Relaxed surfaces of Ti4GeSi7 (P-1)

Miller indices refer to the conventional cell with roughly a = 7.2 Å, b = 7.9 Å, c = 8.0 Å, alpha = 89.8°, beta = 63.2°, gamma = 63.0°. A slab's termination, or an adsorbate's site, needn't be the most stable one. Unless it was free, the lattice is the bulk crystal's, which may come from another functional.

A (01-1) slab (4 Ge, 28 Si and 16 Ti atoms), relaxed in r2SCAN:
48
Lattice="7.1517 0 0 0.0001 8.6506 0 0 0 24.4766" pbc="T T F"
Ge 4.465 3.789 7.24
Si 0.897 7.142 7.316
Si 4.469 7.129 7.324
Si 0.899 3.752 7.43
Ti 4.471 1.025 7.688
Ti 0.894 1.051 7.703
Si 2.69 2.686 8.471
Si 6.251 2.689 8.452
Ti 2.665 5.444 8.558
Ti 6.276 5.433 8.565
Si 2.684 8.079 8.694
Si 6.258 8.074 8.691
Si 0.891 0.53 10.176
Si 4.474 0.53 10.175
Si 4.484 6.11 10.241
Ti 0.877 3.2 10.298
Ti 4.487 3.206 10.288
Si 0.88 6.128 10.262
Ge 2.681 4.798 11.288
Si 6.259 4.838 11.257
Ti 2.7 7.621 11.398
Ti 6.24 7.609 11.408
Si 2.688 1.637 11.537
Si 6.252 1.639 11.537
Si 0.888 2.708 12.939
Si 4.475 2.706 12.94
Ti 0.876 5.374 13.079
Ti 4.488 5.387 13.069
Ge 0.896 8.198 13.189
Si 4.469 8.158 13.22
Ti 2.699 1.145 14.179
Ti 6.241 1.139 14.188
Si 2.696 6.868 14.215
Si 6.244 6.885 14.236
Si 2.685 3.815 14.3
Si 6.254 3.815 14.301
Si 0.893 4.916 15.783
Si 4.47 4.921 15.786
Ti 0.911 7.552 15.919
Ti 4.452 7.563 15.912
Si 0.886 1.659 16.006
Si 4.477 1.656 16.024
Ti 2.682 3.294 16.773
Ti 6.257 3.32 16.788
Si 2.677 0.592 17.046
Ge 6.263 0.556 17.237
Si 2.679 5.854 17.16
Si 6.259 5.867 17.153

A (221) slab (8 Ge, 56 Si and 32 Ti atoms), relaxed in r2SCAN:
96
Lattice="7.9097 0 0 -3.1681 13.7996 0 0 0 26.5874" pbc="T T F"
Ge 4.223 10.95 7.299
Si 6.612 0.595 7.374
Si 5.821 4.065 7.41
Si 5.032 7.522 7.416
Si 2.372 3.276 7.694
Si 1.59 6.731 7.717
Si 0.798 10.166 7.732
Si 0.013 13.607 7.716
Ti -0.079 2.711 8.446
Ti -0.88 6.163 8.472
Ti -1.663 9.587 8.482
Ti -2.445 13.055 8.46
Ti 4.645 1.973 8.641
Ti 3.864 5.437 8.649
Ti 3.057 8.864 8.69
Ti 2.25 12.318 8.679
Si 2.087 1.387 9.225
Si 1.293 4.842 9.232
Si -0.29 11.732 9.249
Si 0.504 8.286 9.253
Ge 6.814 0.66 9.73
Si 6.066 4.112 9.71
Si 5.194 7.543 9.72
Si 4.426 11.007 9.68
Si 2.967 7.021 10.435
Si 4.536 0.146 10.454
Ge 3.816 3.602 10.478
Si 2.255 10.502 10.499
Si 0.845 2.921 10.922
Si 0.058 6.366 10.92
Si -0.731 9.818 10.917
Si -1.523 13.267 10.916
Ti 6.231 2.354 11.601
Ti 5.462 5.779 11.579
Ti 4.656 9.255 11.563
Ti 3.856 12.671 11.584
Ti 2.963 1.587 11.883
Ti 2.163 5.036 11.885
Ti 1.388 8.483 11.859
Ti 0.6 11.945 11.857
Si 0.458 1.012 12.5
Si -0.329 4.463 12.503
Si -1.121 7.91 12.496
Si -1.92 11.365 12.491
Si 5.235 0.294 12.796
Ge 3.693 7.203 12.82
Si 2.915 10.649 12.826
Si 4.483 3.76 12.86
Si -0.055 13.598 13.728
Si 2.362 3.265 13.792
Si 1.513 6.708 13.761
Ge 0.736 10.155 13.767
Si 7.138 2.546 14.087
Si 6.349 5.993 14.097
Si 5.55 9.448 14.091
Si 4.758 12.894 14.084
Ti 4.634 1.971 14.704
Ti 3.829 5.413 14.73
Ti 3.041 8.875 14.728
Ti 2.265 12.322 14.703
Ti 1.366 1.204 14.986
Ti 0.573 4.687 15.003
Ti -0.228 8.103 15.024
Ti -1.034 11.579 15.008
Si 6.752 0.637 15.666
Si 5.952 4.091 15.671
Si 5.159 7.54 15.67
Si 4.371 10.991 15.667
Si 3.061 3.412 16.133
Si 2.173 6.856 16.088
Ge 0.613 13.756 16.109
Si 1.462 10.337 16.152
Ge 0.782 2.898 16.858
Si 0.003 6.351 16.907
Si -0.765 9.814 16.868
Si -1.637 13.246 16.877
Si 4.718 5.625 17.338
Si 3.925 9.072 17.334
Si 5.509 2.171 17.363
Si 3.135 12.516 17.355
Ti 2.951 1.585 17.946
Ti 2.178 5.04 17.908
Ti 1.372 8.494 17.897
Ti 0.565 11.921 17.939
Ti 7.676 0.847 18.142
Ti 6.874 4.302 18.127
Ti 6.091 7.77 18.105
Ti 5.309 11.195 18.115
Si 5.225 0.282 18.893
Si 4.416 3.75 18.872
Si 3.631 7.192 18.856
Si 2.838 10.627 18.871
Si 0.985 2.963 19.213
Si -0.603 9.836 19.172
Si -1.393 13.293 19.177
Ge 0.206 6.407 19.289

A (201) slab (8 Ge, 56 Si and 32 Ti atoms), relaxed in r2SCAN:
96
Lattice="7.9099 0 0 -3.1686 13.7995 0 0 0 26.5884" pbc="T T F"
Ge -0.288 2.653 7.3
Si -1.09 6.093 7.375
Si -1.888 9.557 7.409
Si -2.686 13.016 7.416
Si 3.129 3.433 7.728
Si 2.338 6.895 7.714
Si 1.569 10.352 7.698
Si 0.759 13.792 7.72
Ti 4.8 7.464 8.448
Ti 6.393 0.544 8.485
Ti 5.587 4.004 8.458
Ti 4.023 10.923 8.471
Ti 0.082 8.19 8.639
Ti 1.672 1.281 8.689
Ti 0.89 4.744 8.681
Ti -0.725 11.645 8.652
Si 3.426 5.325 9.238
Si 2.643 8.78 9.232
Si 1.85 12.228 9.242
Si 4.222 1.872 9.25
Si -0.495 2.614 9.683
Ge -1.301 6.06 9.73
Si -2.128 9.493 9.709
Si -2.841 12.963 9.721
Si -0.608 13.464 10.436
Si 1.679 3.106 10.499
Si 0.973 6.593 10.454
Ge 0.118 10.016 10.479
Si 5.462 0.343 10.922
Si 4.663 3.79 10.914
Si 3.871 7.249 10.915
Si 3.089 10.697 10.926
Ti 0.064 0.938 11.566
Ti -0.709 4.361 11.587
Ti -1.514 7.838 11.599
Ti -2.312 11.256 11.578
Ti 3.343 1.669 11.858
Ti 2.541 5.127 11.855
Ti 1.762 8.575 11.884
Ti 0.976 12.028 11.89
Si 5.854 2.249 12.495
Si 5.061 5.704 12.498
Si 4.262 9.148 12.5
Si 3.47 12.6 12.5
Si 1.022 2.952 12.825
Si 0.282 6.42 12.795
Ge -1.343 13.311 12.822
Si -0.554 9.866 12.861
Si 2.408 6.901 13.728
Si 4.001 0.016 13.763
Ge 3.198 3.457 13.767
Si 1.572 10.348 13.793
Si 7.079 0.72 14.093
Si 6.295 4.168 14.088
Si 5.502 7.619 14.089
Si 4.704 11.063 14.091
Ti 1.68 1.299 14.73
Ti 0.878 4.739 14.699
Ti 0.093 8.193 14.705
Ti -0.686 11.64 14.734
Ti 4.96 2.03 15.023
Ti 4.166 5.511 15.01
Ti 3.368 8.93 14.989
Ti 2.563 12.407 15.002
Si -0.439 2.625 15.666
Si -1.235 6.07 15.663
Si -2.016 9.519 15.673
Si -2.808 12.978 15.675
Ge 1.737 6.752 16.109
Si 0.881 10.175 16.134
Si 0.176 13.662 16.09
Si 2.463 3.304 16.153
Si 5.519 0.355 16.906
Si 4.695 3.804 16.868
Si 3.983 7.275 16.879
Ge 3.156 10.707 16.859
Si 0.801 1.096 17.338
Si 0.004 4.54 17.346
Si -0.788 7.988 17.356
Si -1.572 11.443 17.351
Ti 3.351 1.687 17.899
Ti 2.579 5.123 17.936
Ti 1.773 8.578 17.949
Ti 0.964 12.024 17.907
Ti 6.54 2.424 18.103
Ti 5.742 5.844 18.117
Ti 4.965 9.304 18.14
Ti 4.177 12.764 18.13
Si 1.096 2.975 18.868
Si 0.286 6.416 18.89
Si -0.484 9.873 18.875
Si -1.275 13.335 18.86
Si 4.54 3.752 19.172
Si 3.743 7.211 19.179
Si 2.944 10.675 19.214
Ge 5.311 0.315 19.288

A (011) slab (6 Ge, 42 Si and 24 Ti atoms), relaxed in r2SCAN:
72
Lattice="7.1517 0 0 0.0006 11.1784 0 0 0 26.804" pbc="T T F"
Ge 4.472 9.352 7.081
Si 0.891 9.356 7.252
Si 2.689 5.018 7.533
Si 6.25 5.008 7.531
Ti 6.275 7.548 8.025
Ti 2.664 7.561 8.041
Ti 0.892 0.807 8.192
Ti 4.47 0.823 8.188
Si 0.895 3.504 8.313
Si 4.468 3.509 8.358
Si 2.687 10.207 8.484
Si 6.251 10.202 8.492
Si 0.907 6.285 9.264
Si 4.456 6.354 9.302
Si 2.686 2.106 9.569
Si 6.253 2.105 9.569
Ti 2.706 4.693 10.17
Ti 6.233 4.687 10.16
Ti 0.907 9.277 10.185
Ti 4.457 9.271 10.18
Si 0.895 0.699 10.712
Si 4.468 0.705 10.712
Si 2.669 7.399 10.663
Ge 6.271 7.423 10.695
Ge 0.893 3.634 11.659
Si 4.47 3.66 11.706
Si 2.684 10.438 11.766
Si 6.256 10.442 11.768
Ti 2.697 1.885 12.31
Ti 6.243 1.889 12.313
Ti 4.457 6.448 12.342
Ti 0.907 6.45 12.356
Si 0.898 9.056 12.861
Si 4.466 9.053 12.858
Si 2.697 4.669 12.965
Si 6.243 4.683 12.955
Si 0.879 0.845 13.839
Si 4.484 0.831 13.849
Si 2.678 7.636 13.943
Si 6.262 7.639 13.946
Ti 2.669 10.242 14.448
Ti 0.879 3.628 14.494
Ti 4.485 3.624 14.491
Ti 6.271 10.244 14.462
Si 4.472 6.25 15.036
Si 0.892 6.254 15.038
Ge 2.682 1.88 15.145
Si 6.257 1.854 15.098
Si 2.681 4.814 16.092
Si 6.26 4.808 16.092
Si 0.907 9.293 16.141
Ge 4.457 9.268 16.109
Ti 0.87 0.821 16.634
Ti 4.494 0.826 16.644
Ti 2.669 7.415 16.619
Ti 6.271 7.421 16.624
Si 0.89 3.407 17.235
Si 4.475 3.408 17.235
Si 6.272 10.338 17.503
Si 2.669 10.407 17.54
Si 0.889 6.485 18.32
Si 4.477 6.49 18.312
Si 6.259 2.004 18.446
Si 2.681 2.009 18.491
Ti 2.684 4.706 18.612
Ti 6.258 4.69 18.616
Ti 0.913 9.131 18.763
Ti 4.453 9.144 18.779
Si 0.886 0.496 19.271
Si 4.478 0.506 19.273
Si 2.685 7.336 19.552
Ge 6.256 7.34 19.723

A (012) slab (8 Ge, 56 Si and 32 Ti atoms), relaxed in r2SCAN:
96
Lattice="7.1517 0 0 3.5766 17.3018 0 0 0 24.4822" pbc="T T F"
Ge 4.474 10.249 7.243
Si 4.477 6.909 7.318
Si 8.04 6.911 7.321
Si 8.038 15.545 7.293
Si 4.474 15.565 7.323
Si 0.848 1.616 7.36
Si 4.517 1.597 7.365
Si 8.042 10.291 7.431
Ti 4.496 4.358 7.69
Ti 8.02 4.36 7.693
Ti 4.468 13.015 7.687
Ti 8.046 12.991 7.698
Ge 2.685 2.7 8.434
Si 6.256 2.702 8.473
Si 2.689 11.354 8.456
Si 6.25 11.357 8.471
Ti 2.665 8.608 8.568
Ti 6.274 8.603 8.562
Ti 6.233 17.247 8.554
Ti 9.858 17.264 8.569
Si 2.684 5.967 8.684
Si 6.256 5.973 8.701
Si 6.254 14.61 8.686
Si 9.836 14.617 8.681
Si 4.472 4.861 10.181
Si 8.044 4.863 10.178
Si 4.455 7.935 10.243
Si 4.467 13.515 10.174
Si 8.048 13.505 10.18
Ti 0.883 2.182 10.312
Ti 4.482 2.185 10.317
Si 8.06 7.915 10.266
Ti 4.456 10.837 10.289
Ti 8.06 10.841 10.297
Si 4.471 16.63 10.305
Ge 8.045 16.595 10.268
Si 2.667 0.611 11.293
Si 6.273 0.604 11.307
Si 2.681 9.207 11.258
Ge 6.259 9.245 11.293
Ti 2.701 6.432 11.409
Ti 6.239 6.424 11.402
Ti 6.246 15.072 11.417
Ti 9.846 15.069 11.414
Si 2.687 3.755 11.543
Si 6.253 3.754 11.548
Si 2.684 12.403 11.536
Si 6.256 12.409 11.537
Si 0.896 2.681 12.945
Si 4.468 2.687 12.946
Si 4.465 11.335 12.939
Si 8.051 11.336 12.934
Ti 0.906 0.018 13.065
Ti 4.457 0.021 13.069
Ti 4.451 8.658 13.073
Ti 8.065 8.666 13.08
Ge 8.045 5.845 13.19
Si 4.471 5.883 13.224
Si 4.485 14.479 13.19
Si 8.031 14.486 13.175
Ti 6.243 4.249 14.185
Ti 2.696 4.253 14.193
Si 2.696 7.155 14.239
Si 6.244 7.175 14.217
Ti 2.67 12.905 14.165
Ti 6.269 12.908 14.171
Si 6.257 15.762 14.177
Ge 9.835 15.797 14.214
Si 2.685 1.575 14.308
Si 6.255 1.585 14.302
Si 2.68 10.229 14.301
Si 6.26 10.227 14.304
Si 0.898 0.48 15.796
Si 4.468 0.473 15.801
Si 4.468 9.123 15.798
Si 8.048 9.117 15.781
Ti 4.487 6.482 15.915
Ti 8.03 6.487 15.92
Ti 4.495 15.145 15.929
Ti 8.022 15.127 15.914
Si 0.902 3.733 16.011
Si 4.463 3.736 16.027
Ge 4.467 12.39 16.048
Si 8.048 12.388 16.009
Ti 2.684 2.075 16.795
Ti 6.258 2.099 16.784
Ti 2.656 10.732 16.792
Ti 6.284 10.73 16.789
Si 6.262 4.799 17.051
Si 6.304 13.474 17.122
Si 9.786 13.493 17.118
Ge 2.678 4.841 17.239
Si 2.675 8.181 17.164
Si 6.264 8.179 17.161
Si 6.254 16.827 17.159
Si 9.842 16.847 17.189

A (10-1) slab (6 Ge, 42 Si and 24 Ti atoms), relaxed in r2SCAN:
72
Lattice="7.9099 0 0 3.2656 12.4308 0 0 0 24.8224" pbc="T T F"
Si 1.639 4.834 7.362
Si 3.906 3.235 7.479
Ti 3.937 5.79 7.493
Si 6.026 4.286 7.559
Si 1.005 2.507 7.819
Ti 6.342 1.782 7.954
Si 0.583 0.082 8.137
Ge 6.528 10.759 8.127
Ti 3.139 0.956 8.321
Si 8.704 11.842 8.308
Si 3.456 10.12 8.625
Ti 8.838 9.339 8.85
Ge 8.005 6.924 9.018
Si 3.024 7.709 9.003
Si 5.75 5.971 9.19
Ti 5.606 8.542 9.185
Ti 8.01 4.331 9.563
Si 2.627 5.227 9.58
Si 2.228 2.77 9.982
Ti 4.763 3.669 9.985
Si 4.963 1.039 10.092
Si 7.143 2.013 10.291
Si 1.777 0.323 10.401
Ti 10.418 11.886 10.465
Si 4.662 10.31 10.826
Ti 7.216 11.208 10.829
Si 7.415 8.575 10.962
Si 9.537 9.594 11.216
Ti 9.607 7.011 11.339
Si 4.223 7.888 11.297
Ti 6.382 6.345 11.692
Si 3.844 5.451 11.78
Ge 6.478 3.742 11.902
Si 8.722 4.712 12.012
Ti 0.902 2.123 12.232
Si 3.412 2.999 12.21
Si 3.023 0.536 12.612
Ti 5.533 1.413 12.591
Si 8.888 11.255 12.81
Ge 3.222 12.224 12.92
Si 5.856 10.516 13.042
Ti 3.318 9.621 13.131
Si 5.477 8.079 13.526
Ti 8.003 8.956 13.484
Si 8.073 6.373 13.607
Si 2.285 7.392 13.861
Ti 2.484 4.759 13.994
Si 5.038 5.657 13.996
Si 4.658 3.213 14.421
Ti 7.192 4.08 14.357
Si 7.201 1.523 14.531
Si 1.471 2.496 14.73
Si 4.206 0.766 14.84
Ti 4.937 12.298 14.837
Si 7.073 10.74 15.242
Ti 9.6 11.636 15.259
Ti 4.094 7.424 15.638
Si 3.95 9.996 15.632
Si 6.676 8.258 15.82
Ge 9.605 9.043 15.804
Ti 8.772 6.627 15.973
Si 6.244 5.847 16.197
Ti 3.295 2.579 16.502
Si 8.906 4.125 16.514
Si 5.852 3.453 16.686
Ge 3.172 5.208 16.696
Ti 8.002 1.754 16.868
Si 5.429 1.029 17.004
Si 2.529 0.3 17.343
Ti 5.763 10.176 17.329
Si 3.674 11.681 17.263
Si 8.061 11.133 17.461

A (001) slab (4 Ge, 28 Si and 16 Ti atoms), relaxed in r2SCAN:
48
Lattice="7.1517 0 0 3.5761 7.0554 0 0 0 27.6797" pbc="T T F"
Ti 4.47 4.032 7.569
Ti 8.044 3.998 7.582
Si 6.255 5.857 7.89
Si 9.835 5.859 7.884
Ge 4.473 1.307 8.162
Si 0.89 1.415 8.347
Si 2.688 2.853 8.884
Si 6.251 2.858 8.895
Si 4.466 5.536 9.548
Si 8.048 5.523 9.55
Ti 2.676 0.392 10.057
Ti 6.263 0.386 10.054
Ti 4.455 3.115 10.761
Ti 8.059 3.114 10.765
Si 2.681 5.033 11.276
Si 6.257 5.041 11.276
Si 0.907 0.487 11.901
Si 4.456 0.499 11.884
Si 2.68 2.045 12.314
Ge 6.259 2.093 12.328
Si 4.464 4.619 12.969
Si 8.051 4.621 12.97
Ti 6.273 6.55 13.481
Ti 9.818 6.541 13.478
Ti 4.454 2.233 14.199
Ti 8.061 2.241 14.202
Si 2.676 4.161 14.71
Si 6.263 4.164 14.711
Ge 4.468 6.69 15.351
Si 8.047 6.738 15.366
Si 2.695 1.228 15.796
Si 6.244 1.241 15.779
Si 4.47 3.742 16.404
Si 8.046 3.75 16.403
Ti 6.272 5.667 16.918
Ti 9.819 5.669 16.914
Ti 0.888 1.342 17.625
Ti 4.475 1.335 17.623
Si 6.261 3.247 18.132
Si 2.679 3.26 18.13
Si 4.476 5.925 18.784
Si 8.039 5.93 18.795
Si 6.261 0.312 19.333
Ge 2.678 0.42 19.518
Si 4.472 2.925 19.789
Si 8.044 2.924 19.795
Ti 2.683 4.784 20.097
Ti 6.257 4.751 20.111
